Relaxed structures from a DFT study of an adlayer of NH2 on Si-terminated Mo5Si3(110)

They can include metastable forms and reference structures, such as a clean host or a free molecule. Learned potentials proposed many of the starting structures, and made any amorphous part.

A slab (H32Mo30N16Si24), relaxed in rev-vdW-DF2 with the first 21 atoms held:
102
Lattice="10.0396 0 0 -0.743 10.012 0 0 0 22.5" pbc="T T F"
Si 9.141 0.834 6
Si 7.344 2.503 6
Si 5.547 4.172 6
Si 3.75 5.84 6
Si 1.953 7.509 6
Si 0.156 9.178 6
Mo 6.842 0.161 7.01
Mo 1.4 1.508 7.01
Mo 3.248 3.498 7.01
Mo 7.846 4.845 7.01
Mo -0.346 6.835 7.01
Mo 4.251 8.183 7.01
Si 4.121 0.834 7.129
Si 0.527 4.172 7.129
Si 6.973 7.509 7.129
Mo 8.93 2.409 8.058
Mo 5.758 2.597 8.058
Mo 5.335 5.746 8.058
Mo 2.164 5.935 8.058
Mo 1.741 9.083 8.058
Mo 8.61 9.272 8.058
Si 7.437 0.838 9.348
Mo 1.432 3.346 9.31
Mo 9.62 4.984 9.342
Si 0.243 7.513 9.326
Si 0.748 0.835 9.399
Mo 3.215 1.688 9.408
Si 3.669 7.514 9.383
Mo 6.055 8.343 9.363
Mo 5.021 0.055 9.513
Si 3.896 4.143 9.456
Si 7.172 4.179 9.482
Mo 7.844 6.68 9.456
Mo 8.899 2.323 10.709
Mo 2.249 5.915 10.664
Mo 1.69 9.1 10.655
Mo 8.64 9.207 10.823
Mo 5.259 5.615 10.924
Mo 5.694 2.719 10.976
Si 0.526 4.089 11.454
Si 6.878 7.515 11.649
Mo 7.004 0.118 11.73
Si 3.971 0.961 11.722
Mo -0.063 6.804 11.727
Mo 4.214 8.164 11.817
Mo 1.317 1.453 11.873
Mo 8.176 4.949 11.983
Mo 2.978 3.472 12.097
Si 2.012 7.672 12.776
Si 9.063 0.684 13.038
Si 6.986 2.221 13.093
Si 5.577 4.282 13.15
Si -0.252 8.757 13.139
N 4.592 0.06 13.165
H 1.743 5.603 13.182
N 7.259 6.674 13.188
H 9.198 3.012 13.464
N 2.571 5.09 13.532
N 9.542 5.653 13.49
N 1.583 0.114 13.618
H 5.483 0.364 13.564
N 1.714 2.642 13.573
N 8.265 3.41 13.571
Si 4.077 6.138 13.586
H 6.445 6.398 13.735
H 7.924 7.136 13.831
N 6.919 9.6 13.765
N 4.248 3.233 13.868
H 0.179 4.979 13.851
N 4.817 7.752 13.923
H 3.306 9.587 13.898
H 1.799 9.91 13.867
H 4.552 2.269 14.002
H 1.016 3.268 13.982
H 5.783 8.051 14.021
H 7.358 8.73 14.075
H 9.11 6.067 14.32
H 2.201 2.187 14.355
H 2.317 4.692 14.444
H 1.145 0.521 14.458
H 8.136 3.74 14.533
H 7.292 0.075 14.59
N 2.152 8.033 14.591
H 4.248 8.252 14.612
N 9.433 1.153 14.807
H 3.835 3.548 14.754
N 9.161 8.268 14.812
N 6.571 1.804 14.859
N 6.335 4.553 14.873
H -0.057 2.001 14.955
H 7.072 5.253 14.968
H 5.734 1.275 15.114
H 1.295 8.288 15.081
H 2.629 7.306 15.155
H 8.55 1.293 15.316
H 6.506 2.717 15.341
H -0.341 7.562 15.32
H 9.007 9.084 15.42
H 5.565 4.87 15.468
N 3.905 5.987 15.467
H 3.366 5.303 16.003
H 4.551 6.475 16.089
